Relaxed structures from a DFT study of an adlayer of CH2CHCH2 on Ru(0001)

They can include metastable forms and reference structures, such as a clean host or a free molecule. Learned potentials proposed many of the starting structures, and made any amorphous part.

A slab (C15H25Ru64), relaxed in rev-vdW-DF2 with the first 32 atoms held:
104
Lattice="10.8425 0 0 -5.4212 9.3898 0 0 0 25" pbc="T T F"
Ru 0 1.565 6
Ru 2.711 1.565 6
Ru 5.421 1.565 6
Ru 8.132 1.565 6
Ru -1.355 3.912 6
Ru 1.355 3.912 6
Ru 4.066 3.912 6
Ru 6.777 3.912 6
Ru -2.711 6.26 6
Ru 0 6.26 6
Ru 2.711 6.26 6
Ru 5.421 6.26 6
Ru -4.066 8.607 6
Ru -1.355 8.607 6
Ru 1.355 8.607 6
Ru 4.066 8.607 6
Ru 1.355 0.783 8.138
Ru 4.066 0.783 8.138
Ru 6.777 0.783 8.138
Ru 9.487 0.783 8.138
Ru 0 3.13 8.138
Ru 2.711 3.13 8.138
Ru 5.421 3.13 8.138
Ru 8.132 3.13 8.138
Ru -1.355 5.477 8.138
Ru 1.355 5.477 8.138
Ru 4.066 5.477 8.138
Ru 6.777 5.477 8.138
Ru -2.711 7.825 8.138
Ru 0 7.825 8.138
Ru 2.711 7.825 8.138
Ru 5.421 7.825 8.138
Ru 0.006 1.555 10.282
Ru 2.729 1.572 10.257
Ru 5.414 1.564 10.288
Ru 8.134 1.557 10.271
Ru -1.359 3.915 10.264
Ru 1.377 3.897 10.254
Ru 4.071 3.898 10.257
Ru 6.783 3.915 10.256
Ru -2.703 6.259 10.269
Ru -0.004 6.27 10.259
Ru 2.708 6.285 10.252
Ru 5.433 6.259 10.268
Ru -4.054 8.617 10.267
Ru -1.346 8.607 10.267
Ru 1.367 8.603 10.274
Ru 4.078 8.611 10.269
Ru 6.763 0.784 12.304
Ru 0.005 3.135 12.277
Ru 8.125 3.116 12.298
Ru 1.382 5.449 12.274
Ru 4.066 5.488 12.288
Ru -2.704 7.822 12.296
Ru 5.442 7.837 12.302
Ru 1.383 0.783 12.354
Ru 4.09 0.777 12.396
Ru 9.481 0.832 12.427
Ru 2.679 3.189 12.384
Ru 5.468 3.151 12.367
Ru -1.373 5.448 12.39
Ru 6.742 5.55 12.368
Ru 0.042 7.775 12.378
Ru 2.735 7.867 12.37
H 1.002 5.068 14.056
C 1.657 4.139 14.198
C 5.394 5.052 14.184
H 4.283 5.319 14.204
C 2.935 1.361 14.443
H 0.892 3.346 14.392
C 6.237 6.204 14.384
C -1.26 6.601 14.438
C 1.623 0.755 14.495
C 9 1.372 14.522
C 5.642 3.649 14.485
H 5.674 7.15 14.513
C 0.03 7.259 14.497
C 2.928 8.314 14.494
C 3.925 9.379 14.52
C 4.127 0.61 14.567
H 3.015 2.433 14.603
C -1.467 5.192 14.563
H -2.148 7.248 14.556
H 7.949 1.625 14.723
H 0.853 6.636 14.85
H 4.934 9.116 14.838
H -1.139 2.094 14.946
H 6.619 3.444 14.946
H -2.45 4.838 14.875
H 1.951 8.64 14.866
H -1.455 8.997 14.95
H -3.799 9.122 14.9
H 5.021 1.103 14.958
H 0.842 1.369 14.955
H 4.829 3.157 15.029
H -0.659 4.601 14.997
H 3.248 7.393 15.001
H 0.062 8.214 15.018
H 7.079 6.148 15.079
C 2.339 4.455 15.475
H 2.854 5.421 15.506
C 2.344 3.711 16.594
H 1.821 2.754 16.661
H 2.875 4.048 17.485

A slab (C18H30Ru64), relaxed in rev-vdW-DF2 with the first 32 atoms held:
112
Lattice="10.8425 0 0 -5.4212 9.3898 0 0 0 25" pbc="T T F"
Ru 0 1.565 6
Ru 2.711 1.565 6
Ru 5.421 1.565 6
Ru 8.132 1.565 6
Ru -1.355 3.912 6
Ru 1.355 3.912 6
Ru 4.066 3.912 6
Ru 6.777 3.912 6
Ru -2.711 6.26 6
Ru 0 6.26 6
Ru 2.711 6.26 6
Ru 5.421 6.26 6
Ru -4.066 8.607 6
Ru -1.355 8.607 6
Ru 1.355 8.607 6
Ru 4.066 8.607 6
Ru 1.355 0.783 8.138
Ru 4.066 0.783 8.138
Ru 6.777 0.783 8.138
Ru 9.487 0.783 8.138
Ru 0 3.13 8.138
Ru 2.711 3.13 8.138
Ru 5.421 3.13 8.138
Ru 8.132 3.13 8.138
Ru -1.355 5.477 8.138
Ru 1.355 5.477 8.138
Ru 4.066 5.477 8.138
Ru 6.777 5.477 8.138
Ru -2.711 7.825 8.138
Ru 0 7.825 8.138
Ru 2.711 7.825 8.138
Ru 5.421 7.825 8.138
Ru 8.127 1.55 10.228
Ru 0.015 1.563 10.269
Ru 2.718 1.576 10.256
Ru 5.418 1.561 10.288
Ru -1.358 3.915 10.259
Ru 1.36 3.883 10.264
Ru 4.069 3.902 10.261
Ru 6.782 3.913 10.253
Ru -2.698 6.248 10.278
Ru -0.004 6.247 10.278
Ru 2.712 6.278 10.263
Ru 5.428 6.268 10.264
Ru -4.059 8.616 10.258
Ru -1.358 8.618 10.271
Ru 1.369 8.603 10.286
Ru 4.067 8.589 10.259
Ru 6.773 0.795 12.321
Ru 9.483 0.756 12.289
Ru 1.382 5.436 12.277
Ru 4.09 5.508 12.296
Ru -2.74 7.825 12.291
Ru -0.007 7.803 12.314
Ru 5.417 7.857 12.295
Ru 1.369 0.757 12.359
Ru 4.082 0.776 12.388
Ru -0.061 3.137 12.361
Ru 5.428 3.134 12.354
Ru 8.138 3.125 12.353
Ru 2.708 3.202 12.388
Ru -1.312 5.542 12.397
Ru 6.789 5.515 12.35
Ru 2.72 7.824 12.408
C 8.232 1.628 14.007
H 1.712 5.257 14.134
H 9.052 0.836 14.177
C 5.468 4.851 14.222
H 4.478 5.395 14.242
H -0.074 7.474 14.206
C 2.168 4.226 14.331
C -0.634 6.469 14.306
H 7.283 1.239 14.443
C 8.692 2.928 14.436
C 1.607 0.254 14.455
C 2.817 1.033 14.514
C -0.7 3.12 14.471
C 5.393 3.431 14.464
H 1.331 3.551 14.489
C 6.587 5.7 14.482
C 4.139 0.497 14.555
C 2.542 7.87 14.622
H 0.166 5.811 14.659
H -3.691 8.572 14.668
H 2.705 2.082 14.769
H 6.352 6.725 14.785
H 2.137 6.873 14.835
H -0.169 2.258 14.908
H 4.435 3.098 14.855
H 1.769 8.594 14.925
H -1.194 8.852 14.866
H 0.727 0.65 14.971
H 4.911 1.133 14.989
H 6.232 3 15.018
H -0.431 4.034 15.004
H 7.432 5.281 15.024
H 8.061 3.551 15.075
H 4.569 7.322 15.234
H -2.408 7.321 15.33
C 3.777 8.061 15.401
C -1.552 6.655 15.452
C 2.776 4.442 15.669
H 3.476 5.27 15.818
C 4.011 9.012 16.326
H 8.681 0.375 16.58
C -1.394 6.055 16.644
H 1.733 2.896 16.712
C 2.456 3.714 16.755
H -0.549 5.391 16.846
H 4.952 9.047 16.878
H -2.107 6.215 17.455
H 2.917 3.918 17.723

A slab (C18H30Ru64), relaxed in rev-vdW-DF2 with the first 32 atoms held:
112
Lattice="10.8425 0 0 -5.4212 9.3898 0 0 0 25" pbc="T T F"
Ru 0 1.565 6
Ru 2.711 1.565 6
Ru 5.421 1.565 6
Ru 8.132 1.565 6
Ru -1.355 3.912 6
Ru 1.355 3.912 6
Ru 4.066 3.912 6
Ru 6.777 3.912 6
Ru -2.711 6.26 6
Ru 0 6.26 6
Ru 2.711 6.26 6
Ru 5.421 6.26 6
Ru -4.066 8.607 6
Ru -1.355 8.607 6
Ru 1.355 8.607 6
Ru 4.066 8.607 6
Ru 1.355 0.783 8.138
Ru 4.066 0.783 8.138
Ru 6.777 0.783 8.138
Ru 9.487 0.783 8.138
Ru 0 3.13 8.138
Ru 2.711 3.13 8.138
Ru 5.421 3.13 8.138
Ru 8.132 3.13 8.138
Ru -1.355 5.477 8.138
Ru 1.355 5.477 8.138
Ru 4.066 5.477 8.138
Ru 6.777 5.477 8.138
Ru -2.711 7.825 8.138
Ru 0 7.825 8.138
Ru 2.711 7.825 8.138
Ru 5.421 7.825 8.138
Ru -1.344 8.597 10.232
Ru 4.068 8.632 10.242
Ru 0.005 1.57 10.264
Ru 2.708 1.578 10.268
Ru 5.446 1.555 10.28
Ru 8.137 1.552 10.274
Ru -1.344 3.912 10.252
Ru 1.359 3.904 10.259
Ru 4.053 3.915 10.259
Ru 6.776 3.904 10.274
Ru 2.717 6.228 10.279
Ru 5.43 6.237 10.259
Ru -2.715 6.26 10.261
Ru -0.001 6.253 10.281
Ru -4.054 8.611 10.26
Ru 1.353 8.614 10.269
Ru 4.059 0.747 12.272
Ru 1.325 0.768 12.342
Ru 5.394 3.12 12.3
Ru 8.141 3.124 12.295
Ru -0.001 7.817 12.297
Ru 2.729 7.825 12.262
Ru 5.423 7.824 12.27
Ru 9.466 0.818 12.369
Ru 2.792 3.125 12.406
Ru 0.05 3.151 12.365
Ru 6.747 5.428 12.374
Ru -1.382 5.506 12.353
Ru 1.35 5.514 12.419
Ru 4.083 5.575 12.376
Ru -2.718 7.845 12.379
Ru 6.753 0.766 12.46
H 5.113 2.722 14.15
C 4.13 6.975 14.086
H 3.211 7.681 14.089
H 4.993 7.738 14.139
C -1.756 8.702 14.126
H 3.958 0.404 14.163
C 4.029 3.085 14.327
H 8.155 3.604 14.345
C 7.939 4.694 14.283
C 1.413 0.317 14.442
C 9.034 0.903 14.503
C 0.362 3.434 14.48
H 4.092 4.158 14.538
C 1.262 4.59 14.52
C 6.61 5.133 14.509
C -1.77 5.545 14.476
C -3.145 8.531 14.45
C 6.591 0.213 14.616
C 7.606 1.189 14.567
C 1.086 5.999 14.558
H -0.991 8.111 14.64
H 2.276 4.295 14.762
H 0.144 6.482 14.777
H 1.437 8.565 14.826
H 0.442 0.172 14.919
H 1.907 1.203 14.853
H 9.656 1.686 14.941
H 7.291 2.188 14.876
H 0.866 2.556 14.882
H -0.622 3.515 14.944
H 5.891 4.4 14.862
H -2.025 6.505 14.919
H 3.863 9.322 14.946
H -0.962 5.087 15.023
H 6.508 6.093 15.006
H 1.923 6.557 14.963
H -3.446 7.661 15.04
H 5.653 0.522 15.071
C 4.092 6.479 15.498
H 3.853 1.311 15.648
C 3.69 2.391 15.592
H 3.437 5.631 15.706
H 5.437 7.861 16.416
C 4.77 7.003 16.53
C 3.231 2.958 16.724
H 3.046 4.027 16.83
H 4.684 6.574 17.53
H 3.012 2.34 17.597

A slab (C18H30Ru64), relaxed in rev-vdW-DF2 with the first 32 atoms held:
112
Lattice="10.8425 0 0 -5.4212 9.3898 0 0 0 25" pbc="T T F"
Ru 0 1.565 6
Ru 2.711 1.565 6
Ru 5.421 1.565 6
Ru 8.132 1.565 6
Ru -1.355 3.912 6
Ru 1.355 3.912 6
Ru 4.066 3.912 6
Ru 6.777 3.912 6
Ru -2.711 6.26 6
Ru 0 6.26 6
Ru 2.711 6.26 6
Ru 5.421 6.26 6
Ru -4.066 8.607 6
Ru -1.355 8.607 6
Ru 1.355 8.607 6
Ru 4.066 8.607 6
Ru 1.355 0.783 8.138
Ru 4.066 0.783 8.138
Ru 6.777 0.783 8.138
Ru 9.487 0.783 8.138
Ru 0 3.13 8.138
Ru 2.711 3.13 8.138
Ru 5.421 3.13 8.138
Ru 8.132 3.13 8.138
Ru -1.355 5.477 8.138
Ru 1.355 5.477 8.138
Ru 4.066 5.477 8.138
Ru 6.777 5.477 8.138
Ru -2.711 7.825 8.138
Ru 0 7.825 8.138
Ru 2.711 7.825 8.138
Ru 5.421 7.825 8.138
Ru -1.356 3.924 10.248
Ru -4.07 8.608 10.227
Ru 0.012 1.556 10.261
Ru 2.715 1.573 10.265
Ru 5.421 1.564 10.272
Ru 8.119 1.565 10.261
Ru 1.369 3.893 10.28
Ru 4.061 3.896 10.277
Ru 6.778 3.909 10.258
Ru -2.697 6.229 10.268
Ru -0.008 6.25 10.267
Ru 2.707 6.273 10.275
Ru 5.422 6.258 10.261
Ru -1.353 8.623 10.261
Ru 1.371 8.62 10.282
Ru 4.059 8.592 10.257
Ru 9.456 0.73 12.311
Ru -0.006 3.118 12.306
Ru 1.361 5.458 12.282
Ru 4.081 5.495 12.295
Ru -2.742 7.816 12.263
Ru -0.01 7.834 12.303
Ru 5.41 7.842 12.294
Ru 1.355 0.749 12.366
Ru 4.052 0.786 12.374
Ru 6.806 0.787 12.368
Ru 5.41 3.116 12.355
Ru 2.641 3.167 12.424
Ru 8.152 3.154 12.378
Ru 6.798 5.482 12.368
Ru -1.302 5.565 12.408
Ru 2.732 7.79 12.408
C 8.194 1.215 14.135
H -3.199 7.831 14.121
C -3.899 8.732 14.063
H -0.366 2.689 14.203
C -1.304 3.345 14.198
H -0.136 7.682 14.167
H 9.144 0.606 14.303
C 5.467 4.73 14.287
H 4.542 5.365 14.309
C -0.509 6.581 14.259
H 1.12 4.435 14.421
C 2.188 0.55 14.45
C 3.647 0.575 14.5
C 8.347 2.614 14.479
C 5.228 3.332 14.473
C 2.102 3.948 14.547
C 6.67 5.471 14.522
H 0.413 6.054 14.544
H 2.864 4.734 14.607
C 2.613 7.551 14.637
H -4.857 8.481 14.553
H 7.4 0.682 14.684
H 4.196 3.1 14.689
H 2.28 6.511 14.74
H -1.18 4.268 14.765
H -1.33 9.022 14.831
H 6.511 6.474 14.919
H 1.619 1.304 14.994
H 7.495 4.966 15.022
H 1.786 8.193 14.972
H 4.062 1.393 15.085
H 5.932 2.733 15.05
H 7.639 3.067 15.171
H 4.59 6.979 15.363
C -1.339 6.618 15.488
H -2.275 7.18 15.477
C 3.805 7.734 15.479
C 2.103 3.26 15.855
H 3.092 3.004 16.252
H 0.021 3.167 16.375
C 4.022 8.678 16.416
H 8.705 0.059 16.647
C 1.056 2.955 16.646
C -1.002 6.009 16.638
H -0.065 5.457 16.749
H 4.944 8.689 17.002
H -1.655 6.058 17.511
H 1.217 2.468 17.61

A slab (C18H30Ru64), relaxed in rev-vdW-DF2 with the first 32 atoms held:
112
Lattice="10.8425 0 0 -5.4212 9.3898 0 0 0 25" pbc="T T F"
Ru 0 1.565 6
Ru 2.711 1.565 6
Ru 5.421 1.565 6
Ru 8.132 1.565 6
Ru -1.355 3.912 6
Ru 1.355 3.912 6
Ru 4.066 3.912 6
Ru 6.777 3.912 6
Ru -2.711 6.26 6
Ru 0 6.26 6
Ru 2.711 6.26 6
Ru 5.421 6.26 6
Ru -4.066 8.607 6
Ru -1.355 8.607 6
Ru 1.355 8.607 6
Ru 4.066 8.607 6
Ru 1.355 0.783 8.138
Ru 4.066 0.783 8.138
Ru 6.777 0.783 8.138
Ru 9.487 0.783 8.138
Ru 0 3.13 8.138
Ru 2.711 3.13 8.138
Ru 5.421 3.13 8.138
Ru 8.132 3.13 8.138
Ru -1.355 5.477 8.138
Ru 1.355 5.477 8.138
Ru 4.066 5.477 8.138
Ru 6.777 5.477 8.138
Ru -2.711 7.825 8.138
Ru 0 7.825 8.138
Ru 2.711 7.825 8.138
Ru 5.421 7.825 8.138
Ru 2.739 6.258 10.242
Ru 1.375 8.615 10.242
Ru 0.002 1.565 10.27
Ru 2.735 1.575 10.265
Ru 5.423 1.553 10.265
Ru 8.138 1.561 10.26
Ru -1.345 3.906 10.299
Ru 1.382 3.9 10.264
Ru 4.07 3.92 10.262
Ru 6.795 3.909 10.261
Ru -0.016 6.241 10.254
Ru -2.678 6.263 10.277
Ru 5.414 6.269 10.269
Ru -4.058 8.602 10.256
Ru -1.368 8.605 10.252
Ru 4.072 8.602 10.277
Ru 1.363 0.783 12.262
Ru 6.776 0.757 12.292
Ru 8.11 3.126 12.32
Ru 0.052 3.152 12.318
Ru 1.372 5.458 12.278
Ru 6.767 5.523 12.292
Ru -0.008 7.828 12.273
Ru 4.081 0.787 12.366
Ru 9.486 0.796 12.407
Ru 2.663 3.145 12.38
Ru 5.467 3.1 12.353
Ru -1.348 5.396 12.422
Ru 4.157 5.468 12.426
Ru -2.642 7.8 12.375
Ru 2.72 7.822 12.415
Ru 5.419 7.867 12.378
H 1.414 5.705 14.107
C 2.448 6.242 14.085
C 1.191 8.374 14.081
H 0.527 3.127 14.237
C 5.543 5.192 14.205
H 6.64 5.544 14.218
H 0.2 7.812 14.18
C 6.557 2.884 14.253
H 7.566 3.364 14.34
C 1.662 3.036 14.37
C -2.457 9.3 14.398
H 1.95 0.294 14.505
C 10.395 0.335 14.489
C 4.039 0.839 14.518
C 5.452 3.767 14.467
C 2.308 7.596 14.527
C -2.329 7.886 14.518
C 5.303 8.308 14.504
C 9.151 0.999 14.568
H 1.83 1.986 14.6
H 1.089 9.342 14.581
H 0.386 1.012 14.667
C -1.358 5.118 14.707
H 3.138 5.623 14.664
H 3.766 1.844 14.819
H 6.529 1.928 14.778
H -0.46 5.745 14.825
H 8.263 0.496 14.931
H 9.193 2.043 14.87
H -2.25 5.72 14.861
H 5.066 5.852 14.938
H -1.374 7.542 14.911
H 4.56 7.646 14.938
H 4.928 0.475 15.033
H -3.153 7.348 14.988
H -4.58 8.12 14.98
H 4.603 3.432 15.064
H 2.952 7.993 15.308
C 1.93 3.768 15.634
C -1.356 4.08 15.746
H 1.497 4.763 15.755
H -0.458 3.473 15.888
C 8.487 3.889 16.63
H 7.569 4.483 16.597
H 3.006 2.269 16.724
C 2.59 3.278 16.701
H 8.561 3.135 17.416
H 2.713 3.882 17.602

A slab (C21H35Ru64), relaxed in rev-vdW-DF2 with the first 32 atoms held:
120
Lattice="10.8425 0 0 -5.4212 9.3898 0 0 0 25" pbc="T T F"
Ru 0 1.565 6
Ru 2.711 1.565 6
Ru 5.421 1.565 6
Ru 8.132 1.565 6
Ru -1.355 3.912 6
Ru 1.355 3.912 6
Ru 4.066 3.912 6
Ru 6.777 3.912 6
Ru -2.711 6.26 6
Ru 0 6.26 6
Ru 2.711 6.26 6
Ru 5.421 6.26 6
Ru -4.066 8.607 6
Ru -1.355 8.607 6
Ru 1.355 8.607 6
Ru 4.066 8.607 6
Ru 1.355 0.783 8.138
Ru 4.066 0.783 8.138
Ru 6.777 0.783 8.138
Ru 9.487 0.783 8.138
Ru 0 3.13 8.138
Ru 2.711 3.13 8.138
Ru 5.421 3.13 8.138
Ru 8.132 3.13 8.138
Ru -1.355 5.477 8.138
Ru 1.355 5.477 8.138
Ru 4.066 5.477 8.138
Ru 6.777 5.477 8.138
Ru -2.711 7.825 8.138
Ru 0 7.825 8.138
Ru 2.711 7.825 8.138
Ru 5.421 7.825 8.138
Ru 4.059 3.923 10.246
Ru 6.785 3.923 10.245
Ru 4.068 8.634 10.25
Ru 8.136 1.543 10.276
Ru 0.003 1.55 10.28
Ru 2.718 1.575 10.251
Ru 5.432 1.556 10.262
Ru -1.346 3.928 10.281
Ru 1.384 3.906 10.254
Ru 5.423 6.247 10.268
Ru -2.688 6.254 10.276
Ru -0.016 6.276 10.293
Ru 2.725 6.26 10.263
Ru -4.065 8.623 10.258
Ru -1.334 8.596 10.253
Ru 1.339 8.613 10.263
Ru 4.054 0.787 12.314
Ru 0.031 3.138 12.278
Ru 8.131 3.099 12.291
Ru 5.375 3.158 12.324
Ru 1.357 5.47 12.303
Ru 6.782 5.454 12.318
Ru -2.727 7.779 12.308
Ru 5.428 7.845 12.281
Ru 2.727 7.859 12.288
Ru 1.416 0.774 12.395
Ru 6.779 0.843 12.364
Ru 9.533 0.837 12.423
Ru 2.678 3.205 12.371
Ru -1.392 5.446 12.444
Ru 4.046 5.587 12.386
Ru 0.031 7.885 12.428
C 6.906 2.175 14.139
C 1.68 3.958 14.149
C 3.974 7.066 14.093
H 3.326 8.034 14.052
H 3.783 0.582 14.223
C 2.672 0.857 14.222
H 7.808 2.848 14.237
C 5.69 4.358 14.204
H 1.43 5.098 14.16
H 5.024 7.514 14.204
H 0.678 3.461 14.271
H 6.69 4.868 14.321
C 5.708 2.944 14.436
C -3.04 7.772 14.406
H 1.605 8.568 14.503
C -3.571 9.11 14.466
C 9.878 1.407 14.579
H 0.129 1.478 14.606
C 0.623 8.072 14.588
H -1.339 2.426 14.735
H 4.91 4.91 14.717
C -1.33 5.261 14.715
H 7.121 1.3 14.771
H 2.511 1.75 14.819
H -0.485 4.574 14.787
H -3.696 6.992 14.801
H -2.032 7.693 14.812
H -0.977 6.267 14.936
H 0.803 7.024 14.87
H 4.9 2.496 15.021
H -4.519 9.267 14.984
C 2.336 3.787 15.477
C 3.627 6.596 15.454
H 5.224 0.46 15.584
H 3.364 4.141 15.567
H 2.564 6.399 15.617
C 9.434 0.519 15.665
H 8.335 3.735 15.748
C -2.301 4.811 15.725
C -0.083 8.764 15.68
H 4.499 8.933 15.725
H 5.541 6.665 16.401
H 0.719 2.877 16.538
C 4.472 6.456 16.488
C 8.547 0.78 16.644
C 1.749 3.243 16.556
H 8.028 1.738 16.733
C -2.872 5.519 16.719
C -0.507 8.204 16.827
H -2.703 6.589 16.851
H -0.387 7.136 17.022
H 8.323 0.031 17.406
H 2.297 3.133 17.493
H 7.334 5.022 17.453
H 4.113 6.11 17.459
H -0.975 8.803 17.61

A slab (C21H35Ru64), relaxed in rev-vdW-DF2 with the first 32 atoms held:
120
Lattice="10.8425 0 0 -5.4212 9.3898 0 0 0 25" pbc="T T F"
Ru 0 1.565 6
Ru 2.711 1.565 6
Ru 5.421 1.565 6
Ru 8.132 1.565 6
Ru -1.355 3.912 6
Ru 1.355 3.912 6
Ru 4.066 3.912 6
Ru 6.777 3.912 6
Ru -2.711 6.26 6
Ru 0 6.26 6
Ru 2.711 6.26 6
Ru 5.421 6.26 6
Ru -4.066 8.607 6
Ru -1.355 8.607 6
Ru 1.355 8.607 6
Ru 4.066 8.607 6
Ru 1.355 0.783 8.138
Ru 4.066 0.783 8.138
Ru 6.777 0.783 8.138
Ru 9.487 0.783 8.138
Ru 0 3.13 8.138
Ru 2.711 3.13 8.138
Ru 5.421 3.13 8.138
Ru 8.132 3.13 8.138
Ru -1.355 5.477 8.138
Ru 1.355 5.477 8.138
Ru 4.066 5.477 8.138
Ru 6.777 5.477 8.138
Ru -2.711 7.825 8.138
Ru 0 7.825 8.138
Ru 2.711 7.825 8.138
Ru 5.421 7.825 8.138
Ru 2.721 1.575 10.247
Ru 4.071 3.913 10.243
Ru 8.14 1.547 10.268
Ru -0.018 1.564 10.268
Ru 5.424 1.556 10.263
Ru -1.345 3.925 10.277
Ru 1.384 3.903 10.253
Ru 6.792 3.921 10.259
Ru 5.426 6.244 10.268
Ru -2.689 6.268 10.289
Ru -0.015 6.276 10.291
Ru 2.728 6.25 10.262
Ru -4.055 8.607 10.264
Ru -1.346 8.595 10.259
Ru 1.338 8.613 10.275
Ru 4.069 8.628 10.261
Ru 1.353 0.8 12.285
Ru 4.057 0.807 12.33
Ru 0.029 3.135 12.298
Ru 8.154 3.07 12.31
Ru 5.405 3.158 12.347
Ru 1.354 5.458 12.288
Ru 6.789 5.459 12.334
Ru 2.726 7.835 12.28
Ru 5.433 7.816 12.277
Ru 6.786 0.833 12.353
Ru 9.515 0.777 12.416
Ru 2.679 3.169 12.353
Ru -1.366 5.451 12.409
Ru 4.044 5.562 12.377
Ru -2.729 7.824 12.392
Ru 0.019 7.865 12.432
C 7.033 2.23 14.119
C 1.617 3.763 14.139
H 1.548 4.914 14.147
C 3.972 6.936 14.121
H 3.337 7.896 14.062
C 2.503 0.109 14.214
H 1.548 0.731 14.233
H 0.539 3.405 14.245
C 5.852 4.442 14.19
H 6.874 4.964 14.233
H 5.014 7.368 14.247
H 8.021 2.775 14.273
C 3.684 0.888 14.418
H 1.632 8.382 14.405
C 5.898 3.048 14.473
C -3.057 8.112 14.531
C 9.886 0.763 14.649
C -1.225 5.343 14.612
H 0.919 6.762 14.645
C 0.697 7.833 14.59
H 7.142 1.296 14.692
H 3.484 1.914 14.704
H -0.148 5.218 14.727
H 5.243 9.373 14.658
H 5.107 4.989 14.757
H -1.462 6.377 14.836
H -4.05 7.778 14.844
H -0.456 1.717 14.859
H 4.491 0.412 14.964
H 5.141 2.637 15.142
H -2.26 7.717 15.163
C 2.243 3.499 15.461
C 3.596 6.433 15.465
H -1.515 3.401 15.559
H 3.25 3.91 15.582
C -1.876 4.435 15.557
H 2.548 6.149 15.591
H 3.023 8.858 15.706
C 8.958 0.432 15.754
C 0.224 8.302 15.903
H 0.387 9.367 16.117
H 0.68 2.434 16.457
C 1.686 2.856 16.498
C 8.044 4.77 16.478
C 4.404 6.36 16.535
H 5.449 6.675 16.497
H -3.169 5.795 16.564
C 8.751 1.133 16.883
H -0.394 6.482 16.851
C -0.247 7.56 16.925
H 9.238 2.088 17.088
H 7.637 4.035 17.174
H 2.244 2.707 17.424
H 4.033 5.99 17.492
H 8.09 0.745 17.66
H -0.483 8.026 17.884

A slab (C21H35Ru64), relaxed in rev-vdW-DF2 with the first 32 atoms held:
120
Lattice="10.8425 0 0 -5.4212 9.3898 0 0 0 25" pbc="T T F"
Ru 0 1.565 6
Ru 2.711 1.565 6
Ru 5.421 1.565 6
Ru 8.132 1.565 6
Ru -1.355 3.912 6
Ru 1.355 3.912 6
Ru 4.066 3.912 6
Ru 6.777 3.912 6
Ru -2.711 6.26 6
Ru 0 6.26 6
Ru 2.711 6.26 6
Ru 5.421 6.26 6
Ru -4.066 8.607 6
Ru -1.355 8.607 6
Ru 1.355 8.607 6
Ru 4.066 8.607 6
Ru 1.355 0.783 8.138
Ru 4.066 0.783 8.138
Ru 6.777 0.783 8.138
Ru 9.487 0.783 8.138
Ru 0 3.13 8.138
Ru 2.711 3.13 8.138
Ru 5.421 3.13 8.138
Ru 8.132 3.13 8.138
Ru -1.355 5.477 8.138
Ru 1.355 5.477 8.138
Ru 4.066 5.477 8.138
Ru 6.777 5.477 8.138
Ru -2.711 7.825 8.138
Ru 0 7.825 8.138
Ru 2.711 7.825 8.138
Ru 5.421 7.825 8.138
Ru -1.359 3.922 10.249
Ru -4.064 8.624 10.239
Ru -1.352 8.627 10.248
Ru 4.069 8.591 10.243
Ru 8.115 1.547 10.276
Ru 0.038 1.569 10.254
Ru 2.694 1.572 10.287
Ru 5.436 1.553 10.283
Ru 1.376 3.883 10.275
Ru 4.063 3.895 10.278
Ru 6.774 3.915 10.255
Ru -2.697 6.237 10.261
Ru -0.01 6.244 10.25
Ru 2.716 6.27 10.272
Ru 5.429 6.25 10.251
Ru 1.374 8.623 10.275
Ru 9.501 0.728 12.268
Ru 4.073 0.786 12.349
Ru 5.461 3.124 12.323
Ru 8.135 3.131 12.311
Ru 1.359 5.463 12.269
Ru 4.08 5.493 12.284
Ru -2.723 7.835 12.262
Ru -0.006 7.812 12.273
Ru 5.413 7.804 12.272
Ru 0.003 3.141 12.354
Ru -1.307 5.549 12.387
Ru 6.808 5.495 12.387
Ru 2.75 7.778 12.367
Ru 6.826 0.785 12.456
Ru 2.699 3.164 12.47
Ru 1.313 0.713 12.643
H 9.522 0.719 14.117
C -1.388 3.381 14.144
H 0.139 7.508 14.098
H -2.805 7.802 14.125
C -0.236 1.126 14.201
H 8.461 2.813 14.208
C -0.31 6.436 14.173
C -3.549 8.677 14.188
C -0.257 2.559 14.428
C 5.625 3.425 14.398
C 5.697 4.851 14.358
H 0.606 5.827 14.36
H 2.802 6.072 14.448
C 3.979 0.537 14.464
H 4.778 5.432 14.504
C 2.849 7.17 14.494
C 2.537 0.5 14.553
C 6.92 5.537 14.561
H -1.432 4.312 14.706
H 3.399 4.447 14.694
H -0.975 8.98 14.741
H 8.052 0.049 14.774
C 7.079 0.529 14.755
H 4.72 3.009 14.817
H 6.531 2.972 14.784
C 2.546 3.776 14.759
H 1.635 4.384 14.757
H -4.408 8.338 14.769
H 0.884 9.149 14.794
H 4.986 7.264 14.921
H 4.456 1.359 14.982
H 7.733 4.949 14.985
H 6.853 6.529 14.998
H 1.92 7.486 14.986
H 0.095 0.536 15.064
H 0.486 2.952 15.108
H 2.037 1.21 15.207
C 4.007 7.54 15.325
C -1.002 6.514 15.487
H -1.905 7.126 15.553
C 6.959 1.381 15.944
C 2.686 3.086 16.056
H 5.947 1.58 16.314
H 3.677 2.675 16.276
H 9.02 1.687 16.439
C 3.98 8.128 16.532
H 0.35 5.331 16.628
C -0.575 5.911 16.607
C 7.973 1.864 16.694
H 0.772 3.33 17.024
H 3.042 8.424 17.006
C 1.796 2.955 17.064
H 4.901 8.331 17.085
H -1.13 5.998 17.542
H 7.777 2.437 17.602
H 2.091 2.464 17.993
